Relaxed structures: Cmcm ZrSi2(010) on Fm-3m Cu(100)

1 cell of ZrSi2(010) on 2 of Cu(100), with [100] along [001]; the film is strained by −2.6% and −3.1% in the plane and +2.6% along its normal. The learned potential PET-MAD placed the film on the substrate, for up to three pairs of terminations. DFT then relaxed up to 6 Å on each side of the interface, with the rest of the substrate held and the rest of the film rigid, and the same atoms of each slab alone.

The interface (14 Cu, 8 Si and 4 Zr atoms), relaxed in r2SCAN+rVV10:
26
Lattice="2.5239 2.5239 0 -2.5239 2.5239 0 0 0 40.32" pbc="T T F"
Cu 0 2.523 7.352
Cu 0 5.047 7.352
Cu -1.263 3.784 9.07
Cu 1.261 3.784 9.07
Cu 0.001 0.001 10.848
Cu 0.001 2.525 10.848
Cu -1.262 1.262 12.602
Cu 1.262 1.262 12.602
Cu 0 0 14.358
Cu 0 2.524 14.359
Cu -1.262 1.261 16.125
Cu -1.262 3.785 16.125
Cu 0 2.523 17.906
Cu 0 5.047 17.904
Si -1.261 3.785 19.48
Zr 1.263 3.785 20.382
Si -2.523 2.523 22.545
Si 0.001 2.523 22.539
Zr -1.261 3.785 24.725
Si 1.263 3.784 25.585
Si -2.521 2.524 27.126
Zr 0.003 2.523 27.986
Si -1.259 1.264 30.148
Si -1.257 3.788 30.148
Zr 0.001 0.002 32.284
Si -0.001 2.525 32.974

The strained slab of Cmcm ZrSi2(010) alone (8 Si and 4 Zr atoms), relaxed in r2SCAN+rVV10:
12
Lattice="2.5239 2.5239 0 -2.5239 2.5239 0 0 0 26.88" pbc="T T F"
Si -1.262 3.782 6.793
Zr 1.262 3.782 7.477
Si 0 2.519 9.635
Si 0 5.044 9.64
Zr -1.26 3.781 11.807
Si 1.264 3.781 12.667
Si -2.519 2.521 14.207
Zr 0.004 2.52 15.068
Si -1.258 1.261 17.23
Si -1.256 3.785 17.23
Zr -2.522 2.523 19.366
Si 0 2.522 20.055

The interface (14 Cu, 8 Si and 4 Zr atoms), relaxed in r2SCAN+rVV10:
26
Lattice="2.5239 2.5239 0 -2.5239 2.5239 0 0 0 38.4" pbc="T T F"
Cu 0 2.523 6.667
Cu 0 5.047 6.667
Cu -1.263 3.784 8.384
Cu 1.261 3.784 8.384
Cu 0.001 0.001 10.162
Cu 0.001 2.525 10.162
Cu -1.262 1.262 11.916
Cu 1.262 1.262 11.916
Cu -2.523 2.523 13.676
Cu 0.001 2.523 13.666
Cu -1.26 1.261 15.429
Cu -1.26 3.785 15.432
Cu 0.003 2.522 17.194
Cu -2.52 2.522 17.34
Si -1.257 1.259 19.057
Si -1.257 3.783 19.053
Zr 0.005 2.52 21.237
Si -2.518 2.52 22.132
Si -1.257 1.259 23.655
Zr -1.257 3.783 24.515
Si -2.519 2.52 26.683
Si 0.004 2.52 26.682
Zr 1.264 3.783 28.82
Si -1.259 3.782 29.774
Si -0.002 2.521 31.461
Zr -0.001 5.045 31.846

The strained slab of Cmcm ZrSi2(010) alone (8 Si and 4 Zr atoms), relaxed in r2SCAN+rVV10:
12
Lattice="2.5239 2.5239 0 -2.5239 2.5239 0 0 0 25.92" pbc="T T F"
Si -1.248 1.252 6.567
Si -1.248 3.775 6.553
Zr 0.013 2.513 8.843
Si -2.51 2.513 9.583
Si -1.248 1.251 11.147
Zr -1.249 3.775 12.008
Si -2.51 2.512 14.175
Si 0.013 2.512 14.174
Zr 1.272 3.775 16.312
Si -1.251 3.774 17.266
Si 0.006 2.513 18.954
Zr 0.008 5.038 19.338

The interface (14 Cu, 8 Si and 4 Zr atoms), relaxed in r2SCAN+rVV10:
26
Lattice="2.5239 2.5239 0 -2.5239 2.5239 0 0 0 40.32" pbc="T T F"
Cu 0 2.523 7.402
Cu 0 5.047 7.402
Cu -1.263 3.784 9.12
Cu 1.261 3.784 9.12
Cu 0.001 0.001 10.898
Cu 0.001 2.525 10.898
Cu -1.262 1.262 12.651
Cu 1.262 1.262 12.651
Cu 0 0 14.41
Cu 0 2.524 14.408
Cu 1.262 1.262 16.16
Cu 1.262 3.786 16.178
Cu -0.001 2.524 17.936
Cu 2.524 2.524 17.921
Zr 1.262 3.783 20.126
Si -1.262 3.783 20.774
Si 0 2.521 22.363
Zr 0 5.045 23.261
Si -1.262 3.783 25.423
Si 1.262 3.783 25.422
Zr -0.002 2.521 27.589
Si -0.002 5.044 28.449
Si 1.261 3.784 30.002
Zr -1.263 3.783 30.801
Si 0.001 2.525 33.011
Si 0.004 5.042 33.013

The strained slab of Cmcm ZrSi2(010) alone (8 Si and 4 Zr atoms), relaxed in r2SCAN+rVV10:
12
Lattice="2.5239 2.5239 0 -2.5239 2.5239 0 0 0 25.92" pbc="T T F"
Zr 1.26 3.781 6.511
Si -1.264 3.781 7.066
Si -0.001 2.519 8.672
Zr -0.001 5.043 9.588
Si -1.262 3.781 11.748
Si 1.261 3.78 11.746
Zr -0.002 2.519 13.914
Si -0.002 5.042 14.774
Si 1.261 3.782 16.326
Zr -1.263 3.781 17.125
Si 0.001 2.523 19.335
Si 0.004 5.04 19.337
